Relaxed structures from a DFT study of SiBr2I adsorbed on Si-terminated C54-TiSi2(111)

They can include metastable forms and reference structures, such as a clean host or a free molecule. Learned potentials proposed many of the starting structures, and made any amorphous part.

A slab (Br2ISi49Ti24), relaxed in rev-vdW-DF2 with the first 30 atoms held:
76
Lattice="11.8869 0 0 -3.2621 11.4608 0 0 0 22.5" pbc="T T F"
Si 0.07 2.651 6
Si 6.014 2.651 6
Si 2.945 6.471 6
Si 8.889 6.471 6
Si -0.123 10.292 6
Si 5.82 10.292 6
Si 3.042 1.896 6.934
Si 8.986 1.896 6.934
Si -0.026 5.716 6.934
Si 5.917 5.716 6.934
Si 2.849 9.536 6.934
Si 8.792 9.536 6.934
Ti 5.072 0.384 7.256
Ti 11.016 0.384 7.256
Ti 2.004 4.204 7.256
Ti 7.947 4.204 7.256
Ti -1.065 8.024 7.256
Ti 4.879 8.024 7.256
Ti -0.968 3.448 8.19
Ti 4.975 3.448 8.19
Ti 1.907 7.269 8.19
Ti 7.85 7.269 8.19
Ti -1.162 11.089 8.19
Ti 4.782 11.089 8.19
Si 1.062 1.936 8.512
Si 7.005 1.936 8.512
Si 3.937 5.757 8.512
Si 9.88 5.757 8.512
Si 0.868 9.577 8.512
Si 6.812 9.577 8.512
Si 6.858 5.044 9.438
Si 3.99 1.203 9.457
Si 9.942 1.211 9.458
Si 0.932 5.032 9.457
Si -2.143 8.851 9.457
Si 3.801 8.851 9.459
Si 2.926 3.454 9.735
Si 8.862 3.452 9.735
Si -0.149 7.271 9.732
Si 5.797 7.283 9.731
Si 2.722 11.09 9.73
Si 8.674 11.096 9.738
Si -0.038 2.704 10.532
Si 5.897 2.718 10.529
Si 2.823 6.524 10.54
Si -0.254 10.336 10.543
Si 5.704 10.333 10.541
Si 8.752 6.524 10.55
Ti 1.995 1.187 11.144
Ti 7.93 1.169 11.104
Ti -1.075 5.004 11.125
Ti 4.866 5.013 11.132
Ti 1.798 8.825 11.126
Ti 7.74 8.827 11.121
Ti 4.926 0.437 11.903
Ti 10.878 0.448 11.902
Ti 1.865 4.271 11.893
Ti 7.81 4.255 11.939
Ti -1.219 8.079 11.895
Ti 4.746 8.081 11.902
Si 6.741 6.583 12.245
Si 9.732 2.729 12.26
Si 3.828 2.759 12.259
Si 0.744 6.57 12.264
Si -2.325 10.384 12.267
Si 3.623 10.383 12.251
Si 0.171 2.637 12.896
Si 6.155 2.551 12.871
Si 3.085 6.421 12.901
Si 0.008 10.238 12.905
Si 5.948 10.271 12.905
Si 9.106 6.339 12.956
Si 7.974 3.944 14.484
Br 8.255 1.92 15.53
I 9.933 5.305 15.625
Br 6.231 4.877 15.662

A slab (Br2ISi49Ti24), relaxed in rev-vdW-DF2 with the first 30 atoms held:
76
Lattice="11.8869 0 0 -3.2621 11.4608 0 0 0 22.5" pbc="T T F"
Si 0.07 2.651 6
Si 6.014 2.651 6
Si 2.945 6.471 6
Si 8.889 6.471 6
Si -0.123 10.292 6
Si 5.82 10.292 6
Si 3.042 1.896 6.934
Si 8.986 1.896 6.934
Si -0.026 5.716 6.934
Si 5.917 5.716 6.934
Si 2.849 9.536 6.934
Si 8.792 9.536 6.934
Ti 5.072 0.384 7.256
Ti 11.016 0.384 7.256
Ti 2.004 4.204 7.256
Ti 7.947 4.204 7.256
Ti -1.065 8.024 7.256
Ti 4.879 8.024 7.256
Ti -0.968 3.448 8.19
Ti 4.975 3.448 8.19
Ti 1.907 7.269 8.19
Ti 7.85 7.269 8.19
Ti -1.162 11.089 8.19
Ti 4.782 11.089 8.19
Si 1.062 1.936 8.512
Si 7.005 1.936 8.512
Si 3.937 5.757 8.512
Si 9.88 5.757 8.512
Si 0.868 9.577 8.512
Si 6.812 9.577 8.512
Si 3.983 1.224 9.44
Si 9.943 1.212 9.456
Si 0.925 5.032 9.458
Si 6.87 5.03 9.459
Si -2.148 8.845 9.456
Si 3.805 8.85 9.459
Si 2.922 3.462 9.735
Si 8.864 3.451 9.734
Si -0.154 7.271 9.73
Si 5.799 7.275 9.739
Si 2.722 11.093 9.734
Si 8.675 11.095 9.733
Si -0.054 2.705 10.541
Si 5.886 2.698 10.537
Si 2.828 6.511 10.541
Si 8.759 6.516 10.543
Si 5.714 10.343 10.53
Si -0.244 10.356 10.533
Ti 1.987 1.19 11.124
Ti 7.942 1.182 11.123
Ti -1.079 5.006 11.126
Ti 4.865 5.001 11.131
Ti 1.792 8.81 11.1
Ti 7.746 8.827 11.144
Ti 4.932 0.435 11.942
Ti 10.876 0.451 11.893
Ti 1.857 4.27 11.9
Ti 7.802 4.264 11.897
Ti -1.214 8.083 11.901
Ti 4.74 8.089 11.902
Si 9.753 2.749 12.271
Si 3.817 2.757 12.251
Si 0.742 6.57 12.254
Si 6.687 6.565 12.267
Si -2.304 10.401 12.258
Si 3.591 10.372 12.259
Si 0.21 2.597 12.902
Si 6.175 2.574 12.906
Si 9.021 6.424 12.905
Si 3.067 6.456 12.905
Si 0.026 10.201 12.886
Si 5.917 10.279 12.893
Si 5.236 0.12 14.489
Br 7.106 1.072 15.517
Br 1.992 9.498 15.482
I 3.372 1.31 15.763

A slab (Br2ISi49Ti24), relaxed in rev-vdW-DF2 with the first 30 atoms held:
76
Lattice="11.8869 0 0 -3.2621 11.4608 0 0 0 22.5" pbc="T T F"
Si 0.07 2.651 6
Si 6.014 2.651 6
Si 2.945 6.471 6
Si 8.889 6.471 6
Si -0.123 10.292 6
Si 5.82 10.292 6
Si 3.042 1.896 6.934
Si 8.986 1.896 6.934
Si -0.026 5.716 6.934
Si 5.917 5.716 6.934
Si 2.849 9.536 6.934
Si 8.792 9.536 6.934
Ti 5.072 0.384 7.256
Ti 11.016 0.384 7.256
Ti 2.004 4.204 7.256
Ti 7.947 4.204 7.256
Ti -1.065 8.024 7.256
Ti 4.879 8.024 7.256
Ti -0.968 3.448 8.19
Ti 4.975 3.448 8.19
Ti 1.907 7.269 8.19
Ti 7.85 7.269 8.19
Ti -1.162 11.089 8.19
Ti 4.782 11.089 8.19
Si 1.062 1.936 8.512
Si 7.005 1.936 8.512
Si 3.937 5.757 8.512
Si 9.88 5.757 8.512
Si 0.868 9.577 8.512
Si 6.812 9.577 8.512
Si 9.924 1.224 9.439
Si 4 1.21 9.457
Si 0.928 5.029 9.46
Si 6.867 5.032 9.456
Si 3.797 8.844 9.455
Si -2.137 8.851 9.458
Si 2.922 3.45 9.735
Si 8.865 3.464 9.733
Si -0.143 7.274 9.74
Si 5.79 7.272 9.727
Si 2.733 11.094 9.731
Si 8.664 11.092 9.736
Si -0.055 2.692 10.535
Si 5.888 2.706 10.54
Si 2.816 6.517 10.543
Si 8.774 6.51 10.542
Si -0.228 10.341 10.53
Si 5.697 10.364 10.553
Ti 2.001 1.178 11.124
Ti 7.925 1.196 11.113
Ti -1.076 4.998 11.133
Ti 4.863 5.006 11.125
Ti 1.808 8.829 11.147
Ti 7.737 8.813 11.099
Ti 4.947 0.443 11.897
Ti 10.866 0.431 11.945
Ti 1.862 4.262 11.899
Ti 7.798 4.272 11.9
Ti -1.202 8.088 11.902
Ti 4.731 8.077 11.897
Si 9.749 2.758 12.238
Si 6.69 6.569 12.242
Si 3.813 2.742 12.271
Si 0.745 6.565 12.267
Si -2.352 10.37 12.26
Si 3.684 10.403 12.254
Si 0.219 2.585 12.896
Si 6.156 2.597 12.9
Si 3.079 6.421 12.906
Si 9.012 6.457 12.908
Si 6.029 10.137 12.932
Si -0.025 10.283 12.893
Si 11.153 0.188 14.496
Br 1.208 0.855 15.576
Br 9.58 1.418 15.646
I 7.535 9.327 15.577

A slab (Br2ISi49Ti24), relaxed in rev-vdW-DF2 with the first 30 atoms held:
76
Lattice="11.8869 0 0 -3.2621 11.4608 0 0 0 22.5" pbc="T T F"
Si 0.07 2.651 6
Si 6.014 2.651 6
Si 2.945 6.471 6
Si 8.889 6.471 6
Si -0.123 10.292 6
Si 5.82 10.292 6
Si 3.042 1.896 6.934
Si 8.986 1.896 6.934
Si -0.026 5.716 6.934
Si 5.917 5.716 6.934
Si 2.849 9.536 6.934
Si 8.792 9.536 6.934
Ti 5.072 0.384 7.256
Ti 11.016 0.384 7.256
Ti 2.004 4.204 7.256
Ti 7.947 4.204 7.256
Ti -1.065 8.024 7.256
Ti 4.879 8.024 7.256
Ti -0.968 3.448 8.19
Ti 4.975 3.448 8.19
Ti 1.907 7.269 8.19
Ti 7.85 7.269 8.19
Ti -1.162 11.089 8.19
Ti 4.782 11.089 8.19
Si 1.062 1.936 8.512
Si 7.005 1.936 8.512
Si 3.937 5.757 8.512
Si 9.88 5.757 8.512
Si 0.868 9.577 8.512
Si 6.812 9.577 8.512
Si 6.858 5.045 9.44
Si 3.989 1.204 9.456
Si 9.942 1.21 9.459
Si 0.931 5.032 9.456
Si -2.142 8.85 9.459
Si 3.8 8.852 9.458
Si 2.925 3.455 9.734
Si 8.859 3.452 9.734
Si -0.148 7.272 9.734
Si 5.797 7.283 9.735
Si 2.721 11.091 9.73
Si 8.674 11.095 9.739
Si -0.036 2.703 10.53
Si 5.893 2.715 10.533
Si 2.821 6.525 10.541
Si 8.76 6.518 10.537
Si -0.253 10.337 10.543
Si 5.703 10.331 10.541
Ti 1.995 1.187 11.144
Ti 7.929 1.17 11.101
Ti -1.07 5.002 11.122
Ti 4.862 5.01 11.125
Ti 1.796 8.826 11.125
Ti 7.74 8.821 11.131
Ti 4.923 0.443 11.901
Ti 10.877 0.448 11.903
Ti 1.864 4.271 11.893
Ti 7.807 4.255 11.942
Ti -1.21 8.085 11.897
Ti 4.732 8.09 11.9
Si 9.729 2.731 12.258
Si 3.831 2.76 12.259
Si 0.741 6.57 12.271
Si 6.692 6.577 12.252
Si -2.326 10.385 12.266
Si 3.616 10.39 12.254
Si 0.168 2.639 12.893
Si 6.161 2.562 12.885
Si 3.085 6.418 12.902
Si 9.051 6.394 12.906
Si 0.009 10.244 12.905
Si 5.942 10.276 12.904
Si 8.114 3.937 14.49
Br 8.137 1.854 15.48
Br 9.981 4.895 15.517
I 6.245 5.118 15.765
